Relaxed surfaces of Ca4Nb2O9 (P21/c)

Miller indices refer to the conventional cell with roughly a = 9.9 Å, b = 5.6 Å, c = 17.1 Å, beta = 124.0°. A slab's termination, or an adsorbate's site, needn't be the most stable one. Unless it was free, the lattice is the bulk crystal's, which may come from another functional.

A (10-3) slab with H added as an adsorbate (32 Ca, 1 H, 16 Nb and 72 O atoms, net moment 1 μB), relaxed in RPBE with the first 81 atoms held:
121
Lattice="5.6345 0 0 0 25.0336 0 0 0 26.0864" pbc="T T F"
O 1.884 21.319 5.738
O 1.73 11.036 6.019
O 2.832 7.991 6.103
O 4.651 22.943 6.176
O 2.345 3.806 6.733
O 3.25 15.923 6.673
Nb 2.767 9.704 6.762
Nb 2.992 22.355 6.789
Ca 0.189 3.395 7.024
Ca 5.512 16.205 6.974
Ca 0.071 20.684 7.008
O 5.185 18.433 7.237
O 4.183 1.622 7.251
O 4.493 10.301 7.256
Ca 0.159 12.199 7.283
Ca 2.689 6.015 7.399
Ca 0.004 24.786 7.437
O 1.064 14.352 7.728
Ca 2.975 18.554 7.712
O 2.048 23.684 7.71
O 0.442 6.389 7.752
O 3.595 21.021 7.976
O 1.293 1.662 8.217
Nb 2.967 2.678 8.199
O 3.814 13.446 8.275
Nb 2.789 15.039 8.26
Ca 5.521 8.571 8.484
O 2.018 9.512 8.505
O 4.351 4.13 8.557
O 1.543 16.98 8.68
O 1.067 19.824 8.979
O 4.422 16.213 9.108
O 3.87 6.761 9.338
Nb 0.094 18.233 9.339
O 1.418 4.343 9.356
Nb 5.573 5.667 9.518
O 5.004 24.119 9.513
Ca 2.884 11.627 9.624
O 0.604 12.003 9.602
O 3.953 18.837 9.834
Ca 2.706 24.767 9.799
O 3.353 1.984 10.114
Ca 5.567 14.293 10.073
Ca 2.772 20.928 10.223
O 4.639 9.817 10.411
O 2.283 14.741 10.378
Ca 0.012 2.507 10.52
O 0.885 7.056 10.507
Ca 2.777 8.397 10.49
Ca 2.894 17.054 10.946
O 1.695 22.955 10.85
Ca 2.757 5.184 11.086
O 0.649 17.941 11.145
O 4.962 4.766 11.187
Nb 5.532 23.529 11.228
Nb 0.04 11.174 11.287
O 4.637 21.891 11.333
O 4.096 12.481 11.373
O 1.253 0.625 11.491
O 1.654 10.129 11.52
O 4.471 15.121 12.066
O 4.07 24.626 12.095
O 1.279 12.769 12.213
O 1.819 3.359 12.254
Nb 2.857 14.077 12.3
Nb 2.715 1.721 12.358
O 3.466 7.31 12.442
O 2.144 20.484 12.4
Ca 5.574 20.066 12.5
Ca 0.077 8.197 12.641
O 4.512 2.296 12.736
Ca 5.594 16.854 13.096
O 3.703 18.195 13.079
Ca 2.829 22.744 13.067
O 5.101 10.51 13.208
O 1.822 15.434 13.175
Ca 5.589 4.322 13.364
Ca 2.75 10.958 13.513
O 0.536 23.266 13.472
Ca 5.523 0.484 13.787
O 1.136 6.413 13.752
O 3.427 13.269 14.009
Ca 0.072 13.608 13.956
O 2.186 1.132 14.074
Nb 2.706 19.63 14.05
Nb 2.908 7.03 14.245
O 1.094 18.481 14.319
O 4.288 20.76 14.358
O 1.618 9.031 14.477
O 3.888 5.439 14.615
O 4.363 8.285 14.9
Ca 2.759 16.587 14.943
O 4.907 15.768 15.084
O 1.58 21.145 15.087
Nb 5.606 10.211 15.322
O 1.006 11.798 15.317
Nb 0.183 22.599 15.421
O 4.109 23.584 15.356
O 0.781 4.24 15.615
O 4.878 1.575 15.875
Ca 0.16 6.721 15.874
O 3.892 10.911 15.876
Ca 2.829 0.522 16.146
O 3.317 18.646 16.105
Ca 5.562 19.306 16.181
Ca 3.03 13.064 16.314
O 1.735 14.961 16.326
O 1.373 23.693 16.349
O 2.372 6.828 16.359
Ca 2.892 4.594 16.582
Ca 2.696 9.053 16.612
Ca 3.036 21.993 16.612
Nb 0.181 2.909 16.801
Nb 0.035 15.608 16.821
O 0.43 9.311 16.905
H 2.836 18.506 16.935
O 5.171 21.482 16.909
O 1.84 2.324 17.419
O 0.198 17.332 17.475
O 4.613 14.304 17.582
O 4.702 3.935 17.855

A (10-3) slab with H added as an adsorbate (32 Ca, 1 H, 16 Nb and 72 O atoms, net moment 1 μB), relaxed in RPBE with the first 81 atoms held:
121
Lattice="5.6345 0 0 0 25.0336 0 0 0 26.0864" pbc="T T F"
O 1.884 21.319 5.738
O 1.73 11.036 6.019
O 2.832 7.991 6.103
O 4.651 22.943 6.176
O 2.345 3.806 6.733
O 3.25 15.923 6.673
Nb 2.767 9.704 6.762
Nb 2.992 22.355 6.789
Ca 0.189 3.395 7.024
Ca 5.512 16.205 6.974
Ca 0.071 20.684 7.008
O 5.185 18.433 7.237
O 4.183 1.622 7.251
O 4.493 10.301 7.256
Ca 0.159 12.199 7.283
Ca 2.689 6.015 7.399
Ca 0.004 24.786 7.437
O 1.064 14.352 7.728
Ca 2.975 18.554 7.712
O 2.048 23.684 7.71
O 0.442 6.389 7.752
O 3.595 21.021 7.976
O 1.293 1.662 8.217
Nb 2.967 2.678 8.199
O 3.814 13.446 8.275
Nb 2.789 15.039 8.26
Ca 5.521 8.571 8.484
O 2.018 9.512 8.505
O 4.351 4.13 8.557
O 1.543 16.98 8.68
O 1.067 19.824 8.979
O 4.422 16.213 9.108
O 3.87 6.761 9.338
Nb 0.094 18.233 9.339
O 1.418 4.343 9.356
Nb 5.573 5.667 9.518
O 5.004 24.119 9.513
Ca 2.884 11.627 9.624
O 0.604 12.003 9.602
O 3.953 18.837 9.834
Ca 2.706 24.767 9.799
O 3.353 1.984 10.114
Ca 5.567 14.293 10.073
Ca 2.772 20.928 10.223
O 4.639 9.817 10.411
O 2.283 14.741 10.378
Ca 0.012 2.507 10.52
O 0.885 7.056 10.507
Ca 2.777 8.397 10.49
Ca 2.894 17.054 10.946
O 1.695 22.955 10.85
Ca 2.757 5.184 11.086
O 0.649 17.941 11.145
O 4.962 4.766 11.187
Nb 5.532 23.529 11.228
Nb 0.04 11.174 11.287
O 4.637 21.891 11.333
O 4.096 12.481 11.373
O 1.253 0.625 11.491
O 1.654 10.129 11.52
O 4.471 15.121 12.066
O 4.07 24.626 12.095
O 1.279 12.769 12.213
O 1.819 3.359 12.254
Nb 2.857 14.077 12.3
Nb 2.715 1.721 12.358
O 3.466 7.31 12.442
O 2.144 20.484 12.4
Ca 5.574 20.066 12.5
Ca 0.077 8.197 12.641
O 4.512 2.296 12.736
Ca 5.594 16.854 13.096
O 3.703 18.195 13.079
Ca 2.829 22.744 13.067
O 5.101 10.51 13.208
O 1.822 15.434 13.175
Ca 5.589 4.322 13.364
Ca 2.75 10.958 13.513
O 0.536 23.266 13.472
Ca 5.523 0.484 13.787
O 1.136 6.413 13.752
O 3.421 13.257 13.991
Ca 0.05 13.653 13.981
O 2.186 1.135 14.074
Nb 2.738 19.565 14.051
Nb 2.914 7.01 14.243
O 1.028 18.535 14.186
O 4.236 20.892 14.248
O 1.614 9.021 14.471
O 3.879 5.413 14.601
O 4.373 8.251 14.901
O 1.507 21.134 15.027
O 4.917 15.86 15.189
Ca 2.766 16.654 15.167
Nb 5.622 10.192 15.316
O 1.018 11.778 15.29
O 4.101 23.601 15.348
Nb 0.147 22.596 15.387
O 0.776 4.228 15.613
O 3.887 10.854 15.838
O 3.21 18.88 15.84
O 4.868 1.567 15.88
Ca 0.163 6.686 15.875
Ca 5.472 19.338 16.038
Ca 2.823 0.474 16.146
Ca 2.982 12.951 16.283
O 1.364 23.648 16.334
O 2.375 6.804 16.351
Ca 2.997 21.862 16.541
Ca 2.891 4.559 16.572
Ca 2.705 9.023 16.613
O 1.889 14.965 16.559
Nb 0.177 2.895 16.801
O 0.445 9.31 16.909
Nb 0.075 15.303 16.896
O 5.152 21.48 16.864
O 1.837 2.31 17.415
O 4.768 13.832 17.412
O 0.069 17.389 17.402
O 4.702 3.93 17.854
H 0.222 17.467 18.356

A (10-3) slab (32 Ca, 16 Nb and 72 O atoms), relaxed in RPBE with the first 81 atoms held:
120
Lattice="5.6345 0 0 0 25.0336 0 0 0 26.0864" pbc="T T F"
O 1.884 21.319 5.738
O 1.73 11.036 6.019
O 2.832 7.991 6.103
O 4.651 22.943 6.176
O 2.345 3.806 6.733
O 3.25 15.923 6.673
Nb 2.767 9.704 6.762
Nb 2.992 22.355 6.789
Ca 0.189 3.395 7.024
Ca 5.512 16.205 6.974
Ca 0.071 20.684 7.008
O 5.185 18.433 7.237
O 4.183 1.622 7.251
O 4.493 10.301 7.256
Ca 0.159 12.199 7.283
Ca 2.689 6.015 7.399
Ca 0.004 24.786 7.437
O 1.064 14.352 7.728
Ca 2.975 18.554 7.712
O 2.048 23.684 7.71
O 0.442 6.389 7.752
O 3.595 21.021 7.976
O 1.293 1.662 8.217
Nb 2.967 2.678 8.199
O 3.814 13.446 8.275
Nb 2.789 15.039 8.26
Ca 5.521 8.571 8.484
O 2.018 9.512 8.505
O 4.351 4.13 8.557
O 1.543 16.98 8.68
O 1.067 19.824 8.979
O 4.422 16.213 9.108
O 3.87 6.761 9.338
Nb 0.094 18.233 9.339
O 1.418 4.343 9.356
Nb 5.573 5.667 9.518
O 5.004 24.119 9.513
Ca 2.884 11.627 9.624
O 0.604 12.003 9.602
O 3.953 18.837 9.834
Ca 2.706 24.767 9.799
O 3.353 1.984 10.114
Ca 5.567 14.293 10.073
Ca 2.772 20.928 10.223
O 4.639 9.817 10.411
O 2.283 14.741 10.378
Ca 0.012 2.507 10.52
O 0.885 7.056 10.507
Ca 2.777 8.397 10.49
Ca 2.894 17.054 10.946
O 1.695 22.955 10.85
Ca 2.757 5.184 11.086
O 0.649 17.941 11.145
O 4.962 4.766 11.187
Nb 5.532 23.529 11.228
Nb 0.04 11.174 11.287
O 4.637 21.891 11.333
O 4.096 12.481 11.373
O 1.253 0.625 11.491
O 1.654 10.129 11.52
O 4.471 15.121 12.066
O 4.07 24.626 12.095
O 1.279 12.769 12.213
O 1.819 3.359 12.254
Nb 2.857 14.077 12.3
Nb 2.715 1.721 12.358
O 3.466 7.31 12.442
O 2.144 20.484 12.4
Ca 5.574 20.066 12.5
Ca 0.077 8.197 12.641
O 4.512 2.296 12.736
Ca 5.594 16.854 13.096
O 3.703 18.195 13.079
Ca 2.829 22.744 13.067
O 5.101 10.51 13.208
O 1.822 15.434 13.175
Ca 5.589 4.322 13.364
Ca 2.75 10.958 13.513
O 0.536 23.266 13.472
Ca 5.523 0.484 13.787
O 1.136 6.413 13.752
O 3.422 13.246 13.983
Ca 0.067 13.623 13.962
O 2.188 1.131 14.073
Nb 2.756 19.584 14.068
Nb 2.91 7.02 14.248
O 1.054 18.488 14.249
O 4.237 20.907 14.232
O 1.608 9.035 14.478
O 3.885 5.429 14.609
O 4.363 8.271 14.908
O 1.534 21.12 15.03
O 4.834 15.739 15.081
Ca 2.704 16.682 15.101
Nb 5.607 10.21 15.327
O 0.998 11.802 15.31
Nb 0.149 22.571 15.387
O 4.111 23.587 15.37
O 0.78 4.225 15.607
O 3.26 18.86 15.834
O 4.867 1.564 15.879
Ca 0.157 6.69 15.874
O 3.883 10.897 15.86
Ca 2.822 0.463 16.149
Ca 5.506 19.233 16.189
Ca 2.975 13.05 16.303
O 1.675 14.948 16.327
O 1.366 23.626 16.334
O 2.367 6.816 16.35
Ca 2.889 4.566 16.578
Ca 2.696 9.044 16.613
Ca 3.006 21.854 16.563
Nb 0.177 2.894 16.796
Nb 5.584 15.544 16.823
O 0.436 9.329 16.915
O 5.163 21.443 16.855
O 1.836 2.307 17.411
O 0.016 17.257 17.482
O 4.547 14.211 17.566
O 4.706 3.937 17.845

A (10-3) slab with H2O added as an adsorbate (32 Ca, 2 H, 16 Nb and 73 O atoms), relaxed in r2SCAN with the first 38 atoms held:
123
Lattice="5.5221 0 0 0 24.4358 0 0 0 25.8494" pbc="T T F"
O 0.801 20.797 5.856
O 1.155 10.948 6.022
O 5.382 7.985 6.176
O 3.653 22.533 6.223
O 0.505 3.866 6.718
Nb 0.086 9.682 6.797
O 5.093 15.91 6.755
Nb 5.305 21.968 6.834
Ca 2.651 3.501 6.986
Ca 2.84 16.059 6.98
Ca 2.633 20.415 7.131
O 4.242 1.749 7.308
Ca 2.606 12.172 7.319
O 3.164 18.219 7.327
Ca 0.116 6.029 7.407
O 3.982 10.385 7.419
Ca 2.789 24.388 7.441
O 2.344 6.384 7.688
O 1.68 14.243 7.743
Ca 5.384 18.367 7.733
O 0.782 23.283 7.682
O 4.695 20.742 8.085
Nb 5.458 2.816 8.233
O 1.576 1.786 8.27
O 4.459 13.404 8.297
Nb 0.012 14.966 8.31
O 4.049 4.228 8.536
Ca 2.935 8.543 8.457
O 0.859 9.471 8.497
O 1.175 16.764 8.77
O 1.673 19.547 9.022
O 3.855 16.108 9.14
O 1.333 4.395 9.284
O 4.484 6.811 9.28
Nb 2.686 17.973 9.39
Nb 2.837 5.697 9.458
Ca 5.353 11.528 9.511
O 3.424 23.772 9.481
O 2.103 11.946 9.571
Ca 0.151 24.345 9.72
O 4.393 18.643 9.936
O 5.059 2.108 10.12
Ca 2.78 14.178 10.071
Ca 0.048 20.661 10.213
O 0.463 14.61 10.344
O 1.887 7.073 10.433
Ca 0.039 8.394 10.421
O 3.702 9.773 10.366
Ca 2.758 2.572 10.455
O 1.139 22.573 10.77
Ca 5.438 16.869 11.016
O 3.438 4.804 11.083
Ca 0.102 5.251 11.083
Nb 2.648 11.119 11.236
O 2.094 17.751 11.193
Nb 2.855 23.244 11.204
O 4.254 12.404 11.3
O 3.826 21.636 11.341
O 1.671 0.695 11.447
O 1.072 10.082 11.467
O 3.849 15.014 12.015
O 4.441 24.343 12.004
O 1.039 3.404 12.091
O 1.498 12.67 12.159
Nb 5.4 13.918 12.232
Nb 0.101 1.792 12.27
O 4.86 7.308 12.292
Ca 2.937 19.793 12.332
O 0.72 20.205 12.372
Ca 2.69 8.153 12.483
O 3.903 2.446 12.707
Ca 0.017 22.523 13.033
O 3.229 10.433 13.114
O 0.935 15.288 13.077
Ca 2.766 16.684 13.102
O 4.626 18.015 13.079
Ca 2.804 4.392 13.209
O 2.319 22.91 13.309
Ca 0.016 10.865 13.425
O 1.636 6.401 13.556
Ca 2.944 0.677 13.784
O 4.86 13.108 13.899
O 0.697 1.268 13.982
Ca 2.576 13.516 13.964
Nb 0.114 19.425 13.971
Nb 5.451 7.066 14.087
O 4.121 20.668 14.12
O 1.083 8.933 14.332
O 1.624 18.203 14.333
O 4.425 5.491 14.44
O 3.921 8.256 14.725
Ca 0.083 16.444 14.945
O 3.53 15.543 14.986
O 1.261 20.802 14.997
O 4.349 23.352 15.117
Nb 2.756 10.066 15.172
O 1.69 11.635 15.168
Nb 2.801 22.224 15.228
O 1.865 4.23 15.294
O 4.435 10.781 15.72
O 3.6 1.828 15.828
Ca 2.64 6.604 15.766
O 4.89 18.51 15.829
Ca 0.07 0.665 16.016
O 0.418 6.805 16.137
O 1.117 14.686 16.088
O 1.573 23.326 16.124
Ca 5.335 12.853 16.168
Ca 5.379 4.623 16.316
Ca 2.637 19.053 16.351
Ca 0.064 8.965 16.498
Nb 2.53 3.126 16.613
H 5.39 18.812 16.634
O 2.306 9.155 16.736
Nb 2.779 15.319 16.704
O 3.409 21.229 16.701
Ca 0.079 21.573 16.758
O 0.905 2.536 17.267
O 3.805 13.987 17.427
O 2.639 16.968 17.437
O 3.459 4.463 17.489
O 0.829 19.698 17.71
H 0.781 19.253 18.557

A (10-3) slab with NH3 added as an adsorbate (32 Ca, 3 H, 1 N, 16 Nb and 72 O atoms), relaxed in r2SCAN with the first 38 atoms held:
124
Lattice="5.5221 0 0 0 24.4358 0 0 0 25.8494" pbc="T T F"
O 0.801 20.797 5.856
O 1.155 10.948 6.022
O 5.382 7.985 6.176
O 3.653 22.533 6.223
O 0.505 3.866 6.718
Nb 0.086 9.682 6.797
O 5.093 15.91 6.755
Nb 5.305 21.968 6.834
Ca 2.651 3.501 6.986
Ca 2.84 16.059 6.98
Ca 2.633 20.415 7.131
O 4.242 1.749 7.308
Ca 2.606 12.172 7.319
O 3.164 18.219 7.327
Ca 0.116 6.029 7.407
O 3.982 10.385 7.419
Ca 2.789 24.388 7.441
O 2.344 6.384 7.688
O 1.68 14.243 7.743
Ca 5.384 18.367 7.733
O 0.782 23.283 7.682
O 4.695 20.742 8.085
Nb 5.458 2.816 8.233
O 1.576 1.786 8.27
O 4.459 13.404 8.297
Nb 0.012 14.966 8.31
O 4.049 4.228 8.536
Ca 2.935 8.543 8.457
O 0.859 9.471 8.497
O 1.175 16.764 8.77
O 1.673 19.547 9.022
O 3.855 16.108 9.14
O 1.333 4.395 9.284
O 4.484 6.811 9.28
Nb 2.686 17.973 9.39
Nb 2.837 5.697 9.458
Ca 5.353 11.528 9.511
O 3.424 23.772 9.481
O 2.108 11.944 9.574
Ca 0.149 24.349 9.718
O 4.399 18.633 9.914
O 5.056 2.113 10.123
Ca 2.787 14.178 10.059
Ca 0.034 20.648 10.237
O 1.888 7.076 10.428
Ca 0.042 8.394 10.42
O 3.706 9.767 10.371
O 0.474 14.605 10.35
Ca 2.752 2.585 10.465
O 1.127 22.588 10.777
Ca 5.453 16.885 11.007
O 3.425 4.813 11.095
Ca 0.095 5.247 11.081
Nb 2.658 11.123 11.235
O 2.099 17.74 11.184
Nb 2.849 23.249 11.197
O 4.271 12.381 11.309
O 3.791 21.637 11.363
O 1.661 0.707 11.456
O 1.09 10.069 11.475
O 3.85 14.972 12.002
O 4.423 24.341 12.016
O 1.029 3.411 12.111
O 1.509 12.66 12.169
Nb 5.421 13.922 12.239
Nb 0.088 1.797 12.274
O 4.863 7.304 12.29
Ca 2.857 19.789 12.378
O 0.666 20.237 12.379
Ca 2.691 8.164 12.469
O 3.889 2.46 12.699
O 4.654 17.97 13.04
Ca 5.512 22.463 13.019
O 3.235 10.441 13.127
O 0.95 15.275 13.101
Ca 2.808 16.654 13.052
Ca 2.793 4.398 13.242
O 2.295 22.93 13.347
Ca 0.027 10.871 13.418
O 1.643 6.416 13.564
Ca 2.913 0.695 13.757
O 4.87 13.105 13.905
O 0.671 1.281 13.99
Ca 2.594 13.523 13.964
Nb 0.076 19.36 14.019
Nb 5.448 7.072 14.086
O 1.722 18.232 14.183
O 4.074 20.634 14.182
O 1.099 8.94 14.337
O 4.438 5.498 14.451
O 3.942 8.285 14.705
O 1.281 20.819 14.944
O 3.615 15.579 14.979
Ca 0.172 16.506 14.998
Nb 2.774 10.085 15.165
O 1.7 11.647 15.181
Nb 2.711 22.231 15.225
O 4.344 23.262 15.182
O 1.952 4.315 15.409
Ca 2.621 6.689 15.737
O 4.443 10.808 15.734
O 3.553 1.761 15.785
O 5.101 18.642 15.774
Ca 0.038 0.648 16.022
Ca 2.883 19.019 16.029
O 0.402 6.826 16.15
O 1.215 14.675 16.066
Ca 5.364 12.884 16.156
O 1.518 23.31 16.156
Ca 5.4 4.623 16.34
Ca 0.081 8.989 16.492
Nb 2.556 3.069 16.647
Ca 5.436 21.531 16.565
O 2.335 9.138 16.721
Nb 2.844 15.377 16.681
O 3.268 21.176 16.762
O 0.905 2.499 17.253
O 2.625 17.075 17.308
O 3.908 14.107 17.458
O 3.588 4.211 17.642
H 2.076 21.202 18.242
N 1.159 21.08 18.697
H 1.138 20.144 19.086
H 1.132 21.716 19.483

A (10-3) slab with NH3 added as an adsorbate (32 Ca, 3 H, 1 N, 16 Nb and 72 O atoms), relaxed in r2SCAN with the first 38 atoms held:
124
Lattice="5.5221 0 0 0 24.4358 0 0 0 25.8494" pbc="T T F"
O 0.801 20.797 5.856
O 1.155 10.948 6.022
O 5.382 7.985 6.176
O 3.653 22.533 6.223
O 0.505 3.866 6.718
Nb 0.086 9.682 6.797
O 5.093 15.91 6.755
Nb 5.305 21.968 6.834
Ca 2.651 3.501 6.986
Ca 2.84 16.059 6.98
Ca 2.633 20.415 7.131
O 4.242 1.749 7.308
Ca 2.606 12.172 7.319
O 3.164 18.219 7.327
Ca 0.116 6.029 7.407
O 3.982 10.385 7.419
Ca 2.789 24.388 7.441
O 2.344 6.384 7.688
O 1.68 14.243 7.743
Ca 5.384 18.367 7.733
O 0.782 23.283 7.682
O 4.695 20.742 8.085
Nb 5.458 2.816 8.233
O 1.576 1.786 8.27
O 4.459 13.404 8.297
Nb 0.012 14.966 8.31
O 4.049 4.228 8.536
Ca 2.935 8.543 8.457
O 0.859 9.471 8.497
O 1.175 16.764 8.77
O 1.673 19.547 9.022
O 3.855 16.108 9.14
O 1.333 4.395 9.284
O 4.484 6.811 9.28
Nb 2.686 17.973 9.39
Nb 2.837 5.697 9.458
Ca 5.353 11.528 9.511
O 3.424 23.772 9.481
O 2.107 11.944 9.573
Ca 0.148 24.348 9.718
O 4.4 18.632 9.913
O 5.056 2.113 10.124
Ca 2.786 14.179 10.058
Ca 0.033 20.645 10.238
O 1.889 7.078 10.427
Ca 0.043 8.394 10.419
O 3.706 9.767 10.372
O 0.472 14.605 10.352
Ca 2.75 2.584 10.467
O 1.127 22.587 10.775
Ca 5.451 16.887 11.008
O 3.422 4.813 11.097
Ca 0.093 5.244 11.08
Nb 2.658 11.124 11.234
O 2.099 17.74 11.185
Nb 2.847 23.247 11.196
O 4.269 12.382 11.309
O 3.789 21.636 11.361
O 1.661 0.706 11.458
O 1.09 10.069 11.475
O 3.847 14.972 12.004
O 4.425 24.339 12.016
O 1.028 3.41 12.114
O 1.507 12.661 12.168
Nb 5.419 13.923 12.239
Nb 0.085 1.795 12.275
O 4.864 7.302 12.288
Ca 2.852 19.791 12.385
O 0.659 20.236 12.383
Ca 2.693 8.165 12.466
O 3.886 2.458 12.699
O 4.652 17.969 13.047
Ca 5.513 22.458 13.022
O 3.235 10.442 13.127
O 0.947 15.277 13.102
Ca 2.804 16.654 13.054
Ca 2.791 4.396 13.248
O 2.298 22.929 13.345
Ca 0.028 10.872 13.416
O 1.645 6.416 13.566
Ca 2.91 0.691 13.758
O 4.868 13.104 13.904
O 0.669 1.281 13.991
Ca 2.592 13.527 13.962
Nb 0.074 19.357 14.027
Nb 5.448 7.07 14.084
O 1.722 18.236 14.188
O 4.066 20.632 14.193
O 1.101 8.94 14.336
O 4.444 5.495 14.448
O 3.944 8.286 14.699
O 1.273 20.825 14.945
O 3.612 15.578 14.982
Ca 0.168 16.506 15.002
Nb 2.776 10.086 15.163
O 1.7 11.646 15.183
Nb 2.711 22.227 15.225
O 4.347 23.256 15.192
O 1.965 4.328 15.426
Ca 2.619 6.699 15.735
O 4.443 10.808 15.734
O 3.552 1.759 15.78
O 5.103 18.641 15.782
Ca 0.036 0.648 16.022
Ca 2.884 19.016 16.042
O 1.211 14.674 16.065
O 1.525 23.318 16.147
O 0.398 6.827 16.151
Ca 5.36 12.885 16.156
Ca 5.404 4.623 16.344
Ca 0.082 8.989 16.489
Ca 5.436 21.537 16.57
Nb 2.563 3.065 16.652
O 2.339 9.131 16.717
Nb 2.84 15.374 16.683
O 3.263 21.179 16.774
O 0.908 2.494 17.251
O 2.62 17.072 17.309
O 3.904 14.104 17.459
O 3.606 4.182 17.66
H 2.083 21.304 18.237
N 1.174 21.303 18.729
H 1.122 20.451 19.277
H 1.187 22.07 19.391

A (10-3) slab with NH3 added as an adsorbate (32 Ca, 3 H, 1 N, 16 Nb and 72 O atoms), relaxed in r2SCAN with the first 38 atoms held:
124
Lattice="5.5221 0 0 0 24.4358 0 0 0 25.8494" pbc="T T F"
O 0.801 20.797 5.856
O 1.155 10.948 6.022
O 5.382 7.985 6.176
O 3.653 22.533 6.223
O 0.505 3.866 6.718
Nb 0.086 9.682 6.797
O 5.093 15.91 6.755
Nb 5.305 21.968 6.834
Ca 2.651 3.501 6.986
Ca 2.84 16.059 6.98
Ca 2.633 20.415 7.131
O 4.242 1.749 7.308
Ca 2.606 12.172 7.319
O 3.164 18.219 7.327
Ca 0.116 6.029 7.407
O 3.982 10.385 7.419
Ca 2.789 24.388 7.441
O 2.344 6.384 7.688
O 1.68 14.243 7.743
Ca 5.384 18.367 7.733
O 0.782 23.283 7.682
O 4.695 20.742 8.085
Nb 5.458 2.816 8.233
O 1.576 1.786 8.27
O 4.459 13.404 8.297
Nb 0.012 14.966 8.31
O 4.049 4.228 8.536
Ca 2.935 8.543 8.457
O 0.859 9.471 8.497
O 1.175 16.764 8.77
O 1.673 19.547 9.022
O 3.855 16.108 9.14
O 1.333 4.395 9.284
O 4.484 6.811 9.28
Nb 2.686 17.973 9.39
Nb 2.837 5.697 9.458
Ca 5.353 11.528 9.511
O 3.424 23.772 9.481
O 2.105 11.944 9.568
Ca 0.149 24.349 9.717
O 4.4 18.632 9.915
O 5.056 2.109 10.124
Ca 2.786 14.175 10.058
Ca 0.033 20.645 10.235
O 1.886 7.074 10.429
Ca 0.041 8.396 10.42
O 3.703 9.766 10.367
O 0.472 14.609 10.35
Ca 2.752 2.585 10.462
O 1.126 22.586 10.777
Ca 5.449 16.881 11.005
O 3.432 4.811 11.091
Ca 0.1 5.26 11.093
Nb 2.655 11.121 11.23
O 2.1 17.741 11.187
Nb 2.847 23.251 11.198
O 4.264 12.386 11.304
O 3.79 21.637 11.363
O 1.664 0.705 11.458
O 1.081 10.077 11.469
O 3.849 14.976 12.001
O 4.423 24.339 12.016
O 1.03 3.409 12.11
O 1.505 12.666 12.157
Nb 5.419 13.92 12.236
Nb 0.086 1.798 12.274
O 4.864 7.317 12.295
Ca 2.859 19.796 12.392
O 0.665 20.228 12.378
Ca 2.691 8.16 12.47
O 3.889 2.46 12.7
Ca 5.512 22.461 13.008
O 3.228 10.443 13.119
O 0.942 15.275 13.109
Ca 2.797 16.646 13.056
O 4.648 17.963 13.056
Ca 2.798 4.406 13.231
Ca 0.017 10.86 13.421
O 2.294 22.935 13.353
O 1.634 6.411 13.557
Ca 2.91 0.698 13.756
O 4.866 13.097 13.896
O 0.663 1.274 13.992
Ca 2.595 13.511 13.952
Nb 0.079 19.348 14.016
Nb 5.451 7.093 14.097
O 1.723 18.231 14.199
O 4.098 20.651 14.19
O 1.104 8.938 14.332
O 4.427 5.513 14.45
O 3.925 8.286 14.709
O 1.291 20.817 14.931
O 3.608 15.555 14.983
Ca 0.158 16.5 15.011
Nb 2.759 10.082 15.156
O 1.691 11.65 15.165
Nb 2.696 22.229 15.241
O 4.336 23.258 15.206
O 1.928 4.289 15.373
Ca 2.625 6.663 15.726
O 4.422 10.804 15.723
O 3.546 1.763 15.799
O 5.109 18.669 15.792
Ca 0.029 0.654 16.03
O 0.414 6.821 16.141
Ca 5.358 12.872 16.142
O 1.191 14.682 16.084
Ca 2.879 19.01 16.072
O 1.48 23.293 16.169
Ca 5.39 4.632 16.323
Ca 5.41 21.534 16.481
Nb 2.541 3.082 16.637
Ca 0.062 8.987 16.575
O 2.319 9.165 16.742
Nb 2.838 15.352 16.686
O 3.264 21.175 16.756
O 0.893 2.515 17.254
O 2.656 17.051 17.316
O 3.884 14.062 17.458
O 3.552 4.274 17.603
H 3.456 9.424 18.233
N 4.349 9.402 18.748
H 4.44 10.291 19.225
H 4.264 8.699 19.473
